Relaxed structures: Ir(111) on Ga2O3(01−12) (corundum structure)

The metal film is strained to fit the substrate, and the learned potential PET-MAD placed it. DFT then relaxed the substrate's upper half and the film's two nearest planes, with the rest of the film rigid.

The interface (36 Ga, 52 Ir and 54 O atoms), relaxed in r2SCAN+rVV10:
142
Lattice="4.9745 5.311 0 -9.949 5.311 0 0 0 29.2441" pbc="T T F"
O 0.738 1.563 5.5
O -3.229 4.218 5.5
O 1.745 4.218 5.5
O -4.236 6.874 5.5
O 0.738 6.874 5.5
O -3.229 9.529 5.5
Ga -4.812 3.334 5.912
Ga 0.163 3.334 5.912
Ga -7.628 5.989 5.912
Ga -2.653 5.989 5.912
Ga 2.321 5.989 5.912
Ga -4.812 8.645 5.912
O -1.526 2.147 6.481
O -5.939 4.802 6.48
O -0.965 4.802 6.48
O 4.01 4.802 6.48
O -6.5 7.458 6.481
O -1.526 7.458 6.481
Ga -0.039 0.983 7.292
Ga -2.451 3.638 7.292
Ga 2.523 3.638 7.292
Ga -5.013 6.294 7.292
Ga -0.039 6.294 7.292
Ga -2.451 8.949 7.292
O -4.201 2.899 7.727
O 0.774 2.899 7.727
O -8.238 5.555 7.727
O -3.264 5.555 7.727
O 1.711 5.555 7.727
O -4.201 8.21 7.727
O -0.767 1.14 9.079
O -6.696 3.795 9.079
O -1.721 3.795 9.079
O 3.253 3.795 9.079
O -5.742 6.451 9.079
O -0.767 6.451 9.079
Ga -4.972 3.031 9.455
Ga 0.002 3.031 9.455
Ga -7.466 5.686 9.455
Ga -2.491 5.686 9.455
Ga 2.483 5.686 9.455
Ga -4.972 8.342 9.455
O 1.51 1.841 10.206
O -3.998 4.496 10.206
O 0.977 4.496 10.206
O -3.464 7.152 10.206
O 1.51 7.152 10.206
O -3.998 9.807 10.206
Ga -0.007 0.639 10.943
Ga -2.488 3.315 10.96
Ga 2.481 3.299 10.956
Ga -4.977 5.963 10.953
Ga 0.014 5.976 10.978
Ga -2.478 8.611 10.957
O -0.769 2.529 11.304
O -6.704 5.197 11.291
O -1.712 5.215 11.3
O 3.236 5.187 11.304
O -5.738 7.859 11.298
O -0.735 7.86 11.31
O 1.721 3.425 12.726
O -3.214 3.511 12.713
O -9.22 6.072 12.704
O -4.229 6.141 12.709
O -3.234 8.765 12.719
O 0.774 6.12 12.781
Ga -7.475 5.335 13.047
Ga -2.492 5.412 13.04
Ga 0 2.654 13.055
Ga -4.921 2.751 13.078
Ga 2.466 5.309 13.058
Ga -4.965 8.004 13.053
O -0.953 4.143 13.818
O -5.96 4.186 13.812
O -6.491 6.791 13.816
O -1.44 6.848 13.803
O -6.014 9.43 13.841
O -1.553 1.448 13.877
Ga -0.059 0.263 14.582
Ga 2.465 2.898 14.643
Ga -2.373 3.085 14.644
Ga -4.992 5.658 14.634
Ga -0.028 5.668 14.632
Ga -2.438 8.298 14.633
O 0.708 2.046 14.887
O -4.106 2.409 14.931
O -8.278 4.796 14.913
O -3.161 5.039 14.89
O -4.221 7.537 14.899
O 1.598 4.653 14.988
Ir 0.239 1.638 16.939
Ir -4.104 3.103 16.988
Ir 4.049 4.453 17.049
Ir -8.193 4.859 17.009
Ir -2.888 5.59 16.959
Ir -4.406 7.689 16.99
Ir -1.351 3.586 17.073
Ir 1.382 4.092 17.058
Ir -5.546 5.247 17.081
Ir -0.265 6.022 17.104
Ir 2.539 6.476 17.122
Ir -7.039 7.312 17.072
Ir -1.723 8.089 17.065
Ir 1.457 2.514 19.242
Ir -2.79 4.108 19.238
Ir -9.643 5.375 19.211
Ir -4.295 6.169 19.23
Ir -3.155 8.627 19.231
Ir -1.224 2.095 19.258
Ir -5.438 3.722 19.267
Ir -0.088 4.54 19.279
Ir 2.605 4.953 19.297
Ir -6.994 5.754 19.272
Ir -1.663 6.559 19.267
Ir 1.045 6.972 19.271
Ir -5.807 8.221 19.259
Ir -2.671 2.605 21.479
Ir 0.007 3.014 21.479
Ir 2.686 3.422 21.479
Ir -6.881 4.239 21.479
Ir -4.202 4.648 21.479
Ir -1.524 5.056 21.479
Ir 1.155 5.465 21.479
Ir 3.834 5.873 21.479
Ir -8.411 6.282 21.479
Ir -5.733 6.691 21.479
Ir -3.054 7.099 21.479
Ir -0.376 7.508 21.479
Ir -4.585 9.142 21.479
Ir 0.135 1.516 23.693
Ir -4.074 3.15 23.693
Ir -1.396 3.558 23.693
Ir 1.283 3.967 23.693
Ir 3.961 4.376 23.693
Ir -8.284 4.784 23.693
Ir -5.605 5.193 23.693
Ir -2.927 5.601 23.693
Ir -0.248 6.01 23.693
Ir 2.431 6.418 23.693
Ir -7.136 7.235 23.693
Ir -4.457 7.644 23.693
Ir -1.779 8.052 23.693

The substrate's slab alone (36 Ga and 54 O atoms), relaxed in r2SCAN+rVV10:
90
Lattice="4.9745 5.311 0 -9.949 5.311 0 0 0 29.2441" pbc="T T F"
O 0.738 1.563 5.5
O -3.229 4.218 5.5
O 1.745 4.218 5.5
O -4.236 6.874 5.5
O 0.738 6.874 5.5
O -3.229 9.529 5.5
Ga -4.812 3.334 5.913
Ga 0.163 3.334 5.913
Ga -7.628 5.989 5.912
Ga -2.653 5.989 5.912
Ga 2.321 5.989 5.912
Ga -4.812 8.645 5.913
O -1.526 2.147 6.481
O -5.939 4.802 6.48
O -0.965 4.802 6.48
O 4.01 4.802 6.48
O -6.5 7.458 6.481
O -1.526 7.458 6.481
Ga -0.039 0.983 7.292
Ga -2.451 3.638 7.292
Ga 2.523 3.638 7.292
Ga -5.013 6.294 7.292
Ga -0.039 6.294 7.292
Ga -2.451 8.949 7.292
O -4.201 2.899 7.727
O 0.774 2.899 7.727
O -8.238 5.555 7.727
O -3.264 5.555 7.727
O 1.711 5.555 7.727
O -4.201 8.21 7.727
O -0.767 1.14 9.079
O -6.696 3.795 9.079
O -1.721 3.795 9.079
O 3.253 3.795 9.079
O -5.742 6.451 9.079
O -0.767 6.451 9.079
Ga -4.972 3.031 9.455
Ga 0.002 3.031 9.455
Ga -7.466 5.686 9.455
Ga -2.491 5.686 9.455
Ga 2.483 5.686 9.455
Ga -4.972 8.342 9.455
O 1.51 1.841 10.206
O -3.998 4.496 10.206
O 0.977 4.496 10.206
O -3.464 7.152 10.206
O 1.51 7.152 10.206
O -3.998 9.807 10.206
Ga 0.002 0.653 10.953
Ga -2.492 3.308 10.954
Ga 2.483 3.309 10.954
Ga -4.972 5.964 10.953
Ga 0.002 5.964 10.953
Ga -2.492 8.62 10.954
O -0.768 2.545 11.328
O -6.696 5.2 11.328
O -1.721 5.2 11.328
O 3.253 5.2 11.328
O -5.742 7.856 11.328
O -0.768 7.856 11.328
O -3.263 3.44 12.68
O 1.711 3.44 12.68
O -9.176 6.096 12.68
O -4.202 6.096 12.68
O 0.773 6.096 12.68
O -3.264 8.751 12.68
Ga -5.014 2.702 13.114
Ga -0.039 2.702 13.114
Ga -7.427 5.358 13.114
Ga -2.452 5.358 13.114
Ga 2.522 5.358 13.114
Ga -5.014 8.013 13.114
O -1.526 1.538 13.925
O -5.94 4.193 13.926
O -0.965 4.193 13.926
O -6.501 6.849 13.925
O -1.526 6.849 13.925
O -5.94 9.504 13.926
Ga 0.162 0.351 14.493
Ga -2.653 3.007 14.493
Ga 2.321 3.007 14.493
Ga -4.813 5.662 14.493
Ga 0.162 5.662 14.493
Ga -2.653 8.318 14.493
O 0.737 2.124 14.905
O -8.204 4.779 14.905
O -3.229 4.779 14.905
O 1.745 4.779 14.905
O -4.237 7.435 14.905
O 0.737 7.435 14.905

The strained film alone (52 Ir atoms), relaxed in r2SCAN+rVV10:
52
Lattice="4.9745 5.311 0 -9.949 5.311 0 0 0 29.2441" pbc="T T F"
Ir -2.438 1.399 17.213
Ir 0.24 1.808 17.213
Ir -3.969 3.442 17.213
Ir -1.29 3.851 17.213
Ir 1.388 4.259 17.213
Ir 4.067 4.668 17.213
Ir -8.178 5.076 17.213
Ir -5.499 5.485 17.213
Ir -2.821 5.893 17.213
Ir -0.142 6.302 17.213
Ir -7.03 7.527 17.213
Ir -4.352 7.936 17.213
Ir -1.673 8.345 17.213
Ir -1.197 2.328 19.42
Ir 1.482 2.736 19.42
Ir -5.406 3.962 19.42
Ir -2.727 4.37 19.42
Ir -0.049 4.779 19.42
Ir 2.63 5.187 19.42
Ir -9.615 5.596 19.42
Ir -6.936 6.004 19.42
Ir -4.258 6.413 19.42
Ir -1.579 6.821 19.42
Ir 1.099 7.23 19.42
Ir -5.789 8.456 19.42
Ir -3.11 8.864 19.42
Ir -1.096 0.81 21.618
Ir -2.626 2.853 21.618
Ir 0.052 3.262 21.618
Ir 2.731 3.67 21.618
Ir -6.835 4.487 21.618
Ir -4.157 4.896 21.618
Ir -1.478 5.304 21.618
Ir 1.2 5.713 21.618
Ir -8.366 6.53 21.618
Ir -5.687 6.939 21.618
Ir -3.009 7.347 21.618
Ir -0.33 7.756 21.618
Ir -4.539 9.39 21.618
Ir -2.499 1.355 23.832
Ir 0.18 1.764 23.832
Ir -4.029 3.398 23.832
Ir -1.351 3.806 23.832
Ir 1.328 4.215 23.832
Ir 4.006 4.623 23.832
Ir -8.239 5.032 23.832
Ir -5.56 5.441 23.832
Ir -2.881 5.849 23.832
Ir -0.203 6.258 23.832
Ir -7.09 7.483 23.832
Ir -4.412 7.892 23.832
Ir -1.733 8.3 23.832
